Relaxed structures from a DFT study of interstitial O in a stack of amorphous SiO2 between Ru(0001) electrodes with 1.1 more O per nm²

They can include metastable forms and reference structures, such as a clean host or a free molecule. Learned potentials proposed many of the starting structures, and made any amorphous part.

A periodic cell (O75Ru75Si36), relaxed in r2SCAN:
186
Lattice="9.7515 0 0 0.3751 9.7442 0 0.5397 -0.2174 29.5115" pbc="T T T"
Ru 9.461 0.489 0.044
Ru 7.554 2.522 0.024
Ru 3.042 3.771 0.021
Ru 8.386 5.046 0.015
Ru 1.251 5.746 0.035
Ru 9.073 7.694 0.049
Ru 4.578 8.957 0.047
Ru 7.219 9.602 0.048
Ru 1.969 8.356 0.078
Ru 6.446 1.41 2.042
Ru 1.944 2.701 2.045
Ru 4.576 3.351 2.031
Ru 1.2 0.119 2.086
Ru 3.819 0.765 2.06
Ru 9.088 2.043 2.078
Ru 7.192 4.001 2.061
Ru 9.833 4.643 2.075
Ru 2.71 5.297 2.083
Ru 5.33 5.956 2.093
Ru 7.942 6.604 2.067
Ru 0.796 7.23 2.117
Ru 3.47 7.876 2.089
Ru 6.097 8.536 2.074
Ru 8.715 9.195 2.089
Ru 9.459 0.55 4.22
Ru 2.345 1.198 4.219
Ru 4.965 1.837 4.204
Ru 7.577 2.486 4.216
Ru 0.46 3.136 4.23
Ru 3.083 3.782 4.244
Ru 5.711 4.437 4.219
Ru 8.347 5.081 4.238
Ru 1.214 5.723 4.219
Ru 3.852 6.378 4.222
Ru 6.458 7.023 4.238
Ru 9.083 7.681 4.231
Ru 1.959 8.328 4.214
Ru 4.585 8.995 4.234
Ru 7.207 9.638 4.223
Ru 1.213 0.102 6.359
Ru 3.835 0.759 6.366
Ru 6.456 1.405 6.389
Ru 9.088 2.055 6.369
Ru 1.952 2.7 6.37
Ru 4.591 3.345 6.376
Ru 7.208 3.997 6.364
Ru 9.837 4.65 6.374
Ru 2.709 5.307 6.38
Ru 5.324 5.946 6.376
Ru 7.969 6.583 6.353
Ru 0.853 7.25 6.352
Ru 3.455 7.903 6.366
Ru 6.076 8.553 6.362
Ru 8.718 9.205 6.352
Ru 9.481 0.571 8.412
Ru 2.337 1.197 8.427
Ru 4.955 1.856 8.421
Ru 7.576 2.468 8.417
Ru 0.49 3.124 8.423
Ru 3.075 3.787 8.424
Ru 5.684 4.404 8.418
Ru 8.321 5.055 8.444
Ru 1.259 5.736 8.423
Ru 3.824 6.393 8.422
Ru 6.498 7.086 8.411
Ru 9.064 7.715 8.392
Ru 1.982 8.343 8.421
Ru 4.547 8.98 8.423
Ru 7.226 9.647 8.426
O 7.8 7.812 10.074
O 8.088 5.179 10.415
Si 8.082 6.604 11.16
O 9.54 6.852 11.863
O 6.858 6.681 12.22
O 5.508 8.931 12.625
O 2.683 0.562 12.865
O 4.295 6.537 12.994
Si 5.695 7.359 13.085
O 1.824 5.631 13.15
Si 0.704 6.828 13.185
O 1.517 8.21 13.385
Si 4.198 0.221 13.453
O 4.949 1.593 13.886
Si 3.298 5.591 13.864
O 4.035 4.143 13.999
Si 2.383 9.362 14.063
O 9.412 6.775 14.425
O 6.177 7.314 14.615
O 0.406 2.729 14.727
O 7.959 4.452 14.746
O 3.896 9.03 14.656
Si 4.371 2.796 14.843
O 1.185 0.365 15.238
O 2.979 2.268 15.437
O 2.973 6.152 15.356
Si 8.683 5.802 15.456
Si 9.03 3.52 15.56
Si 1.452 1.906 15.679
O 5.391 3.019 16.085
O 9.762 4.855 16.231
Si 6.271 7.243 16.209
O 7.714 6.561 16.481
O 8.487 2.53 16.748
Si 3.449 6.541 16.835
O 6.274 8.733 16.81
O 5.076 6.362 16.871
O 1.184 2.312 17.235
O 3.119 8.089 17.2
Si 5.619 2.735 17.674
O 6.295 1.287 17.968
Si 9.532 2.59 18.034
O 2.675 5.687 17.991
Si 6.195 9.518 18.215
O 4.173 2.829 18.398
O 6.573 3.833 18.353
O 4.3 -0.123 18.742
O 9.187 4.02 18.737
Si 3.398 8.657 18.694
O 2.129 9.519 19.123
O 9.572 1.513 19.244
Si 7.712 4.45 19.299
O 7.39 6.03 19.313
O 7.035 8.703 19.318
Si 2.811 5.992 19.602
O 3.702 7.365 19.656
Si 3.628 3.067 19.896
Si 1.184 1.003 19.991
O 2.244 2.238 20.102
Si 7.539 7.413 20.13
O 3.424 4.642 20.212
O 9.106 7.628 20.38
O 1.54 6.345 20.52
O 7.696 3.854 20.808
O 4.789 2.656 20.962
O 0.824 0.383 21.422
Si 10.049 6.832 21.416
O 6.782 7.222 21.556
O 9.37 5.502 22.045
Si 8.481 4.157 22.183
O 3.593 1.018 22.463
Si 4.648 2.246 22.509
O 10.261 7.883 22.632
O 9.399 2.906 22.681
Si 1.271 9.309 22.805
Si 6.689 7.865 23.034
O 7.74 9.132 23.082
O 5.979 1.633 23.181
O 5.211 8.482 23.225
O 7.346 4.356 23.305
O 2.69 8.721 23.292
O 4.117 3.486 23.415
Si 4.039 9.529 23.506
O 0.535 0.704 23.919
Si 6.933 0.642 24.029
Si 9.503 2.115 24.106
O 6.931 6.756 24.193
O 8.053 1.62 24.622
Si 7.043 5.196 24.643
O 3.774 0.519 24.946
Si 4.173 4.122 24.906
O 3.235 5.413 25.074
O 10.092 3.13 25.23
O 6.265 -0.164 25.252
O 5.679 4.583 25.262
O 8.206 4.968 25.734
O 3.594 2.99 25.952
Si 9.621 4.35 26.235
O 0.908 5.603 26.173
Si 3.795 1.435 26.264
Si 2.453 6.056 26.347
O 2.716 7.679 26.307
Si 5.958 -0.167 26.824
O 5.249 1.326 27.054
O 2.713 0.611 27.194
O 5.054 8.585 27.249
Si 3.34 8.669 27.466
O 7.692 9.285 27.569
O 9.494 3.764 27.749
O 2.991 5.451 27.771
O 5.924 5.716 28.363
Ru 2.823 0.974 29.507
Ru 5.477 1.672 29.48
Ru 0.95 2.937 29.506
Ru 6.268 4.131 29.489
Ru 4.272 6.147 29.455
Ru 7.075 6.849 29.507

A periodic cell (O75Ru75Si36), relaxed in r2SCAN:
186
Lattice="9.7515 0 0 0.3751 9.7442 0 0.5397 -0.2174 29.5115" pbc="T T T"
Ru 9.439 0.502 0.043
Ru 7.533 2.521 0.036
Ru 3.062 3.818 0.018
Ru 5.643 4.402 0.05
Ru 1.271 5.748 0.047
Ru 6.35 7.043 0.002
Ru 4.573 8.925 0.032
Ru 1.906 8.382 0.064
Ru 7.176 9.654 0.067
Ru 1.921 2.718 2.037
Ru 1.175 0.128 2.086
Ru 3.792 0.764 2.054
Ru 6.418 1.428 2.059
Ru 9.055 2.056 2.083
Ru 4.538 3.35 2.059
Ru 7.181 4.014 2.06
Ru 9.792 4.655 2.058
Ru 2.69 5.303 2.106
Ru 5.306 5.958 2.075
Ru 7.915 6.611 2.103
Ru 0.766 7.237 2.104
Ru 3.441 7.887 2.096
Ru 6.061 8.539 2.083
Ru 8.693 9.193 2.075
Ru 9.431 0.553 4.216
Ru 2.319 1.206 4.214
Ru 4.935 1.841 4.215
Ru 7.556 2.495 4.227
Ru 0.43 3.145 4.22
Ru 3.057 3.786 4.223
Ru 8.314 5.095 4.226
Ru 1.185 5.729 4.243
Ru 3.821 6.388 4.225
Ru 6.437 7.032 4.244
Ru 9.057 7.685 4.237
Ru 1.927 8.337 4.212
Ru 4.559 8.995 4.215
Ru 7.179 9.648 4.244
Ru 5.687 4.434 4.251
Ru 1.184 0.108 6.356
Ru 3.81 0.758 6.367
Ru 6.428 1.414 6.397
Ru 9.062 2.058 6.365
Ru 1.929 2.71 6.37
Ru 4.556 3.351 6.382
Ru 7.185 4.005 6.369
Ru 9.806 4.652 6.372
Ru 2.688 5.307 6.386
Ru 5.296 5.954 6.375
Ru 7.941 6.587 6.366
Ru 0.83 7.26 6.354
Ru 3.431 7.911 6.367
Ru 6.046 8.558 6.364
Ru 8.696 9.214 6.352
Ru 9.455 0.576 8.412
Ru 2.312 1.204 8.425
Ru 4.929 1.857 8.425
Ru 7.551 2.472 8.42
Ru 0.464 3.133 8.421
Ru 3.047 3.794 8.427
Ru 5.655 4.407 8.428
Ru 8.298 5.062 8.441
Ru 1.233 5.741 8.424
Ru 3.801 6.401 8.427
Ru 6.469 7.085 8.418
Ru 9.041 7.724 8.388
Ru 1.95 8.353 8.424
Ru 4.522 8.985 8.426
Ru 7.202 9.655 8.426
O 7.794 7.81 10.076
O 8.103 5.177 10.414
Si 8.094 6.603 11.159
O 9.557 6.853 11.853
O 6.879 6.673 12.229
O 5.52 8.923 12.622
O 2.695 0.555 12.868
O 4.312 6.527 12.991
O 1.838 5.625 13.142
Si 5.71 7.353 13.086
Si 0.718 6.822 13.178
O 1.532 8.202 13.389
Si 4.211 0.213 13.451
O 4.963 1.585 13.884
Si 3.312 5.581 13.856
O 4.045 4.133 13.991
Si 2.397 9.354 14.067
O 9.42 6.763 14.414
O 6.188 7.313 14.617
O 0.416 2.711 14.721
O 7.969 4.439 14.738
O 3.911 9.023 14.656
Si 4.383 2.788 14.838
O 1.202 0.354 15.246
O 2.987 6.14 15.349
O 2.991 2.261 15.434
Si 8.695 5.788 15.444
Si 9.041 3.507 15.55
Si 1.464 1.898 15.678
O 5.402 3.012 16.081
O 9.778 4.843 16.215
Si 6.288 7.232 16.209
O 7.728 6.543 16.476
O 8.499 2.524 16.746
Si 3.465 6.53 16.828
O 6.299 8.719 16.818
O 5.091 6.352 16.868
O 1.197 2.315 17.232
O 3.132 8.078 17.188
Si 5.633 2.729 17.669
O 6.309 1.281 17.965
Si 9.545 2.596 18.029
O 2.692 5.676 17.983
Si 6.21 9.512 18.217
O 6.586 3.831 18.343
O 4.189 2.822 18.397
O 4.311 -0.131 18.733
O 9.197 4.03 18.724
Si 3.406 8.656 18.68
O 2.14 9.532 19.088
O 9.589 1.527 19.247
Si 7.721 4.451 19.29
O 7.388 6.029 19.318
O 7.043 8.705 19.332
Si 2.823 5.984 19.593
O 3.697 7.368 19.651
Si 3.65 3.066 19.895
Si 1.204 1.005 19.978
O 2.267 2.237 20.104
Si 7.547 7.411 20.138
O 3.451 4.643 20.206
O 9.117 7.62 20.379
O 1.542 6.319 20.504
O 7.712 3.844 20.795
O 4.814 2.657 20.961
O 0.856 0.362 21.401
Si 10.063 6.817 21.408
O 6.799 7.225 21.569
O 9.378 5.494 22.043
Si 8.492 4.146 22.171
O 3.631 1.021 22.47
Si 4.687 2.248 22.509
O 10.295 7.867 22.62
O 9.414 2.897 22.666
Si 1.304 9.294 22.788
Si 6.718 7.86 23.051
O 7.774 9.12 23.105
O 6.023 1.629 23.167
O 7.349 4.344 23.286
O 5.244 8.483 23.255
O 2.725 8.717 23.277
O 4.172 3.493 23.419
Si 4.067 9.532 23.513
O 0.561 0.689 23.895
Si 6.967 0.644 24.033
Si 9.539 2.103 24.089
O 6.965 6.741 24.202
O 8.092 1.621 24.622
Si 7.086 5.177 24.637
Si 4.218 4.126 24.912
O 3.779 0.528 24.952
O 3.301 5.433 25.084
O 10.16 3.11 25.202
O 6.282 -0.135 25.263
O 5.729 4.569 25.289
O 8.273 4.93 25.694
O 3.601 3.004 25.945
Si 9.68 4.316 26.219
O 0.977 5.56 26.201
Si 3.792 1.45 26.267
O 2.732 7.681 26.317
Si 2.511 6.053 26.365
Si 5.961 -0.134 26.831
O 5.242 1.351 27.064
O 2.709 0.627 27.195
O 5.059 8.606 27.228
Si 3.345 8.684 27.471
O 7.69 9.355 27.595
O 9.535 3.697 27.721
O 3.074 5.473 27.793
O 8.452 6.453 28.383
Ru 2.8 0.987 29.505
Ru 5.444 1.654 29.498
Ru 0.917 2.96 29.503
Ru 8.873 4.8 29.464
Ru 4.354 6.121 29.498
Ru 9.665 7.549 29.505

A periodic cell (O75Ru75Si36), relaxed in r2SCAN:
186
Lattice="9.7515 0 0 0.3751 9.7442 0 0.5397 -0.2174 29.5115" pbc="T T T"
Ru 9.449 0.295 0.01
Ru 2.3 1.11 0.018
Ru 3.044 3.701 0.039
Ru 5.732 4.335 0.033
Ru 1.243 5.628 0.014
Ru 6.442 6.895 0.048
Ru 4.572 8.83 0.038
Ru 9.047 7.613 0.052
Ru 1.939 8.295 0.057
Ru 7.162 9.492 0.078
Ru 1.906 2.616 2.04
Ru 1.174 0.016 2.083
Ru 3.803 0.658 2.067
Ru 6.427 1.311 2.068
Ru 9.062 1.96 2.128
Ru 4.557 3.253 2.067
Ru 7.181 3.892 2.054
Ru 9.804 4.537 2.06
Ru 2.683 5.205 2.084
Ru 5.308 5.856 2.068
Ru 7.918 6.504 2.086
Ru 0.776 7.131 2.111
Ru 3.447 7.789 2.091
Ru 6.055 8.435 2.105
Ru 8.692 9.096 2.09
Ru 9.436 0.454 4.229
Ru 2.329 1.099 4.238
Ru 4.943 1.74 4.215
Ru 7.562 2.386 4.236
Ru 0.439 3.046 4.23
Ru 3.06 3.687 4.216
Ru 5.692 4.334 4.221
Ru 8.318 4.988 4.241
Ru 1.184 5.625 4.215
Ru 3.825 6.29 4.225
Ru 6.44 6.926 4.241
Ru 9.07 7.589 4.244
Ru 1.935 8.234 4.213
Ru 4.563 8.894 4.228
Ru 7.181 9.538 4.26
Ru 1.19 0.003 6.359
Ru 3.818 0.656 6.376
Ru 6.432 1.313 6.402
Ru 9.065 1.962 6.379
Ru 1.937 2.611 6.37
Ru 4.565 3.254 6.381
Ru 7.186 3.908 6.375
Ru 9.81 4.557 6.375
Ru 2.686 5.205 6.379
Ru 5.303 5.848 6.377
Ru 7.944 6.486 6.364
Ru 0.834 7.153 6.354
Ru 3.435 7.81 6.376
Ru 6.048 8.45 6.372
Ru 8.701 9.11 6.362
Ru 9.46 0.475 8.415
Ru 2.318 1.103 8.431
Ru 4.935 1.759 8.426
Ru 7.556 2.369 8.426
Ru 0.47 3.037 8.416
Ru 3.052 3.691 8.425
Ru 5.663 4.314 8.428
Ru 1.235 5.638 8.424
Ru 3.801 6.297 8.428
Ru 6.467 6.982 8.42
Ru 9.051 7.628 8.393
Ru 1.95 8.253 8.423
Ru 4.52 8.887 8.432
Ru 7.209 9.551 8.439
Ru 8.302 4.968 8.466
O 7.774 7.781 10.056
O 8.084 5.161 10.438
Si 8.068 6.595 11.166
O 9.524 6.872 11.864
O 6.842 6.698 12.22
O 5.518 8.973 12.624
O 2.7 0.62 12.84
O 4.281 6.588 12.989
Si 5.688 7.398 13.081
O 1.814 5.686 13.166
Si 0.698 6.886 13.18
O 1.516 8.273 13.342
Si 4.207 0.273 13.443
O 4.962 1.643 13.88
Si 3.293 5.644 13.87
O 4.024 4.193 13.997
Si 2.381 9.422 14.029
O 9.417 6.864 14.431
O 6.169 7.346 14.61
O 3.887 9.082 14.637
O 0.436 2.814 14.719
O 7.979 4.53 14.741
Si 4.381 2.848 14.835
O 1.177 0.429 15.198
O 3 2.297 15.433
O 2.985 6.211 15.363
Si 8.692 5.882 15.456
Si 9.056 3.6 15.552
Si 1.464 1.961 15.66
O 5.399 3.093 16.076
O 9.778 4.938 16.227
Si 6.272 7.309 16.203
O 7.719 6.637 16.482
O 8.514 2.602 16.734
Si 3.457 6.61 16.843
O 6.269 8.813 16.771
O 5.084 6.435 16.884
O 1.206 2.36 17.22
O 3.126 8.159 17.204
Si 5.642 2.815 17.664
O 6.313 1.362 17.944
Si 9.558 2.651 18.021
O 2.684 5.757 18.001
Si 6.212 9.591 18.182
O 6.608 3.909 18.335
O 4.205 2.913 18.405
O 4.326 -0.057 18.734
O 9.223 4.085 18.72
Si 3.421 8.726 18.698
O 2.158 9.584 19.146
O 9.597 1.579 19.235
Si 7.751 4.52 19.283
O 7.442 6.101 19.308
O 7.078 8.769 19.258
Si 2.828 6.066 19.611
O 3.73 7.432 19.656
Si 3.653 3.143 19.901
Si 1.206 1.078 19.994
O 2.269 2.311 20.094
Si 7.573 7.498 20.103
O 3.439 4.716 20.222
O 9.134 7.73 20.378
O 1.562 6.431 20.531
O 7.735 3.917 20.789
O 4.81 2.733 20.973
O 0.839 0.48 21.432
Si 10.07 6.929 21.419
O 6.79 7.339 21.517
O 9.372 5.603 22.036
Si 8.499 4.246 22.169
O 3.578 1.155 22.514
Si 4.679 2.341 22.525
O 10.286 7.978 22.635
O 9.423 3.012 22.692
Si 1.289 9.409 22.818
Si 6.695 7.973 22.998
O 7.773 9.215 23.082
O 6 1.694 23.182
O 5.232 8.622 23.186
O 7.341 4.448 23.267
O 2.708 8.825 23.309
O 4.198 3.591 23.441
Si 3.677 -0.103 23.523
O 0.557 0.81 23.929
Si 6.969 0.721 24.035
Si 9.527 2.224 24.121
O 6.885 6.849 24.148
O 8.074 1.72 24.622
Si 7.075 5.302 24.604
Si 4.269 4.194 24.942
O 3.814 0.589 24.983
O 3.376 5.514 25.083
O 10.113 3.253 25.235
O 6.316 -0.089 25.265
O 5.779 4.634 25.311
O 8.288 5.161 25.642
O 3.686 3.057 25.986
O 1.002 5.784 25.985
Si 9.7 4.561 26.157
Si 3.852 1.497 26.305
Si 2.533 6.175 26.304
O 2.768 7.798 26.273
Si 5.996 -0.159 26.832
O 5.299 1.336 27.107
O 2.769 0.67 27.237
O 5.087 8.593 27.227
Si 3.387 8.724 27.474
O 7.702 9.223 27.595
O 9.653 4.167 27.716
O 3.016 5.564 27.74
O 9.557 1.618 28.43
Ru 1.014 2.915 29.426
Ru 5.473 1.566 29.499
Ru 7.983 2.183 29.504
Ru 8.83 4.783 29.499
Ru 4.296 6.034 29.501

A periodic cell (O75Ru75Si36), relaxed in r2SCAN:
186
Lattice="9.7515 0 0 0.3751 9.7442 0 0.5397 -0.2174 29.5115" pbc="T T T"
Ru 7.533 2.466 0.027
Ru 3.048 3.843 0.01
Ru 5.686 4.505 0.001
Ru 1.19 5.778 0.034
Ru 3.699 6.375 0.027
Ru 6.421 6.991 0.036
Ru 9.083 7.734 0.048
Ru 4.559 8.943 0.046
Ru 9.408 0.532 0.052
Ru 1.911 8.394 0.082
Ru 7.177 9.627 0.073
Ru 3.777 0.781 2.05
Ru 1.903 2.741 2.028
Ru 1.159 0.151 2.095
Ru 6.401 1.441 2.055
Ru 9.038 2.083 2.068
Ru 4.515 3.357 2.059
Ru 7.163 4.027 2.057
Ru 9.787 4.666 2.076
Ru 2.658 5.319 2.102
Ru 5.274 5.978 2.082
Ru 7.907 6.631 2.078
Ru 0.744 7.251 2.111
Ru 3.429 7.92 2.104
Ru 6.043 8.584 2.117
Ru 8.671 9.217 2.098
Ru 9.416 0.581 4.22
Ru 2.302 1.229 4.218
Ru 4.92 1.868 4.213
Ru 7.54 2.51 4.228
Ru 0.416 3.166 4.233
Ru 3.043 3.808 4.223
Ru 5.664 4.457 4.21
Ru 8.298 5.11 4.203
Ru 1.162 5.751 4.229
Ru 3.796 6.411 4.231
Ru 6.417 7.057 4.23
Ru 9.051 7.709 4.247
Ru 1.914 8.359 4.223
Ru 4.542 9.02 4.232
Ru 7.162 9.667 4.234
Ru 1.169 0.132 6.359
Ru 3.792 0.782 6.374
Ru 6.413 1.431 6.396
Ru 9.045 2.082 6.361
Ru 1.912 2.729 6.374
Ru 4.544 3.376 6.379
Ru 7.164 4.029 6.361
Ru 9.788 4.678 6.372
Ru 2.667 5.33 6.382
Ru 5.285 5.974 6.368
Ru 7.921 6.607 6.354
Ru 0.811 7.278 6.356
Ru 3.414 7.932 6.369
Ru 6.031 8.574 6.368
Ru 8.679 9.235 6.359
Ru 9.435 0.598 8.411
Ru 2.298 1.226 8.429
Ru 4.913 1.883 8.425
Ru 7.531 2.495 8.418
Ru 0.448 3.156 8.423
Ru 3.034 3.812 8.423
Ru 5.642 4.433 8.421
Ru 8.282 5.079 8.433
Ru 1.218 5.761 8.423
Ru 3.784 6.422 8.423
Ru 6.455 7.104 8.426
Ru 9.026 7.746 8.396
Ru 1.931 8.37 8.424
Ru 4.507 9.009 8.428
Ru 7.183 9.677 8.425
O 7.782 7.805 10.084
O 8.106 5.169 10.407
Si 8.095 6.592 11.158
O 9.561 6.839 11.847
O 6.881 6.649 12.229
O 5.531 8.905 12.618
O 2.707 0.537 12.855
O 4.315 6.515 12.987
O 1.843 5.611 13.14
Si 5.716 7.336 13.085
Si 0.723 6.808 13.172
Si 4.221 0.198 13.444
O 1.539 8.188 13.377
O 4.974 1.57 13.874
Si 3.319 5.566 13.854
O 4.057 4.119 13.988
Si 2.406 9.339 14.055
O 9.427 6.753 14.409
O 6.196 7.295 14.614
O 3.919 9.008 14.648
O 0.43 2.702 14.714
O 7.98 4.426 14.737
Si 4.395 2.772 14.831
O 1.209 0.341 15.231
O 2.997 6.124 15.347
O 3.002 2.242 15.421
Si 8.707 5.777 15.442
Si 9.057 3.496 15.547
Si 1.476 1.882 15.668
O 5.412 2.989 16.077
O 9.794 4.833 16.208
Si 6.298 7.217 16.206
O 7.741 6.532 16.474
O 8.52 2.508 16.74
Si 3.478 6.512 16.826
O 6.306 8.705 16.811
O 5.104 6.334 16.865
O 1.216 2.295 17.224
O 3.147 8.06 17.188
Si 5.651 2.71 17.666
O 6.326 1.262 17.963
Si 9.566 2.58 18.024
O 2.708 5.654 17.981
Si 6.224 9.493 18.213
O 6.608 3.815 18.328
O 4.211 2.803 18.403
O 9.22 4.018 18.71
Si 3.421 8.636 18.68
O 4.703 9.593 18.736
O 2.156 9.512 19.089
O 9.611 1.514 19.244
Si 7.742 4.427 19.282
O 7.403 6.003 19.331
O 7.061 8.679 19.32
Si 2.838 5.962 19.591
O 3.711 7.347 19.651
Si 3.671 3.046 19.902
Si 1.222 0.987 19.979
O 2.288 2.216 20.107
Si 7.562 7.392 20.138
O 3.468 4.623 20.207
O 9.133 7.6 20.377
O 1.554 6.293 20.497
O 7.742 3.794 20.775
O 4.832 2.642 20.972
O 0.871 0.342 21.401
Si 10.076 6.789 21.402
O 6.814 7.221 21.57
O 9.386 5.465 22.03
Si 8.495 4.118 22.162
O 3.644 1.01 22.483
Si 4.706 2.233 22.521
O 10.316 7.835 22.615
O 9.415 2.881 22.69
Si 1.318 9.265 22.783
Si 6.735 7.844 23.059
O 7.795 9.102 23.126
O 6.038 1.606 23.181
O 7.32 4.338 23.238
O 5.262 8.472 23.263
O 2.742 8.698 23.279
O 4.192 3.475 23.435
Si 4.081 9.517 23.52
O 0.559 0.65 23.895
Si 6.982 0.625 24.053
Si 9.556 2.07 24.101
O 6.978 6.722 24.205
O 8.105 1.604 24.646
Si 7.112 5.15 24.616
Si 4.261 4.107 24.927
O 3.794 0.51 24.963
O 3.359 5.424 25.103
O 10.22 3.047 25.216
O 6.29 -0.153 25.28
O 5.776 4.53 25.295
O 8.354 4.886 25.595
O 3.638 2.989 25.965
Si 9.728 4.28 26.195
O 1.013 5.534 26.171
Si 3.81 1.431 26.277
O 2.736 7.666 26.324
Si 2.538 6.036 26.367
Si 5.965 -0.177 26.847
O 5.255 1.315 27.092
O 2.713 0.618 27.198
O 5.053 8.579 27.252
Si 3.337 8.674 27.479
O 7.695 9.27 27.599
O 9.575 3.704 27.712
O 3.076 5.458 27.807
O 7.232 5.392 28.136
Ru 8.806 4.893 29.372
Ru 2.78 0.996 29.502
Ru 5.425 1.67 29.494
Ru 0.886 2.973 29.503

A periodic cell (O75Ru75Si36), relaxed in r2SCAN:
186
Lattice="9.7515 0 0 0.3751 9.7442 0 0.5397 -0.2174 29.5115" pbc="T T T"
Ru 1.868 8.401 0.045
Ru 6.358 1.439 1.941
Ru 1.103 0.178 2.035
Ru 3.729 0.805 1.991
Ru 8.986 2.079 1.999
Ru 1.857 2.759 1.98
Ru 4.475 3.398 1.991
Ru 7.111 4.061 1.993
Ru 9.729 4.693 2.002
Ru 2.626 5.343 2.043
Ru 5.242 6 2.009
Ru 7.851 6.658 2.01
Ru 0.694 7.277 2.039
Ru 3.381 7.924 2.047
Ru 6.021 8.595 1.97
Ru 8.636 9.237 2.057
Ru 2.256 1.246 4.138
Ru 4.884 1.877 4.132
Ru 0.371 3.184 4.145
Ru 8.252 5.135 4.15
Ru 4.511 9.033 4.143
Ru 9.367 0.587 4.155
Ru 7.486 2.54 4.164
Ru 2.998 3.829 4.159
Ru 5.626 4.477 4.182
Ru 1.122 5.771 4.172
Ru 3.763 6.425 4.159
Ru 6.378 7.072 4.186
Ru 8.994 7.725 4.178
Ru 1.873 8.375 4.171
Ru 7.125 9.684 4.158
Ru 1.131 0.154 6.288
Ru 3.759 0.799 6.285
Ru 6.37 1.448 6.321
Ru 9.007 2.099 6.286
Ru 1.874 2.747 6.299
Ru 4.505 3.39 6.313
Ru 7.128 4.05 6.302
Ru 9.749 4.694 6.303
Ru 2.635 5.349 6.328
Ru 5.242 5.996 6.316
Ru 7.887 6.626 6.302
Ru 0.77 7.295 6.289
Ru 3.383 7.948 6.302
Ru 5.993 8.599 6.298
Ru 8.639 9.25 6.296
Ru 6.771 -0.043 8.348
Ru 9.405 0.617 8.339
Ru 7.49 2.514 8.35
Ru 8.984 7.763 8.334
Ru 2.259 1.241 8.352
Ru 4.883 1.896 8.356
Ru 0.414 3.169 8.353
Ru 2.993 3.835 8.356
Ru 5.602 4.444 8.359
Ru 8.249 5.101 8.381
Ru 1.181 5.782 8.359
Ru 3.745 6.443 8.362
Ru 6.422 7.121 8.373
Ru 1.898 8.397 8.356
Ru 4.473 9.024 8.36
O 7.803 7.805 10.056
O 8.14 5.19 10.363
Si 8.115 6.601 11.139
O 9.575 6.84 11.859
O 6.897 6.652 12.214
O 5.544 8.89 12.666
O 2.721 0.527 12.924
O 4.343 6.493 13.043
Si 5.745 7.316 13.111
O 1.861 5.615 13.183
Si 0.73 6.804 13.194
O 1.54 8.185 13.429
Si 4.237 0.178 13.502
O 4.995 1.549 13.929
Si 3.333 5.555 13.908
O 4.059 4.1 14.039
Si 2.42 9.321 14.118
O 9.422 6.733 14.42
O 6.248 7.265 14.636
O 3.936 8.978 14.7
O 0.466 2.676 14.769
O 8.008 4.394 14.784
Si 4.417 2.756 14.881
O 1.237 0.319 15.309
O 3.013 6.102 15.409
O 3.037 2.211 15.484
Si 8.73 5.756 15.47
Si 9.096 3.479 15.597
Si 1.509 1.864 15.733
O 5.434 2.987 16.125
O 9.834 4.828 16.233
Si 6.334 7.199 16.233
O 7.769 6.503 16.515
O 8.569 2.509 16.808
O 6.356 8.688 16.836
O 5.137 6.326 16.897
Si 3.509 6.49 16.886
O 1.263 2.314 17.282
O 3.173 8.035 17.258
Si 5.697 2.698 17.708
O 6.379 1.249 17.981
Si 9.619 2.609 18.088
O 2.771 5.627 18.062
Si 6.289 9.477 18.239
O 6.65 3.817 18.354
O 4.281 2.768 18.489
Si 3.469 8.626 18.739
O 9.251 4.054 18.757
O 4.774 9.552 18.781
O 2.23 9.547 19.135
O 9.688 1.56 19.322
Si 7.764 4.44 19.324
O 7.159 8.688 19.341
O 7.385 6.007 19.417
Si 2.912 5.932 19.674
O 3.735 7.347 19.73
Si 1.298 1.009 20.043
Si 3.778 3.026 19.998
O 2.373 2.226 20.207
Si 7.63 7.408 20.187
O 3.605 4.614 20.279
O 9.219 7.533 20.368
O 1.629 6.207 20.608
O 7.76 3.781 20.805
O 4.938 2.586 21.066
O 0.924 0.333 21.446
Si 10.122 6.746 21.45
O 6.924 7.337 21.65
O 9.387 5.449 22.091
Si 8.5 4.095 22.198
O 3.708 0.945 22.503
Si 4.753 2.18 22.617
O 10.323 7.831 22.642
O 9.413 2.849 22.711
Si 1.341 9.252 22.825
Si 6.785 7.854 23.174
O 7.31 4.293 23.267
O 2.761 8.676 23.327
O 4.16 3.461 23.427
O 5.299 8.433 23.404
O 7.802 9.113 23.412
O 5.992 1.566 23.469
Si 4.109 9.481 23.574
O 0.57 0.639 23.932
Si 9.579 2.067 24.134
O 6.999 6.67 24.253
Si 6.997 0.628 24.352
Si 7.071 5.098 24.642
O 8.155 1.656 24.765
Si 4.186 4.111 24.91
O 3.834 0.497 24.997
O 3.296 5.441 25.064
O 10.259 3.085 25.203
O 5.705 4.518 25.302
O 6.51 -0.09 25.721
O 8.272 4.811 25.666
O 3.509 3.005 25.918
Si 9.698 4.27 26.195
O 0.95 5.547 26.175
Si 3.719 1.458 26.273
Si 2.478 6.055 26.329
O 2.662 7.683 26.282
O 5.114 1.448 27.145
Si 5.921 -0.039 27.239
O 2.587 0.647 27.151
O 4.939 8.666 27.241
Si 3.237 8.707 27.436
O 9.518 3.669 27.698
O 3.037 5.471 27.762
O 9.225 9.086 28.142
O 8.328 6.402 28.252
Ru 7.586 9.503 29.234
Ru 9.911 0.365 29.435
Ru 5.375 1.693 29.428
Ru 8.807 4.842 29.395
Ru 4.266 6.18 29.445
Ru 6.829 6.845 29.425
Ru 9.559 7.54 29.392
Ru 2.696 1.029 29.451
Ru 8.001 2.368 29.468
Ru 0.843 2.975 29.454
Ru 3.52 3.659 29.468
Ru 6.112 4.228 29.493
Ru 1.725 5.592 29.499
Ru 5.032 8.736 29.491
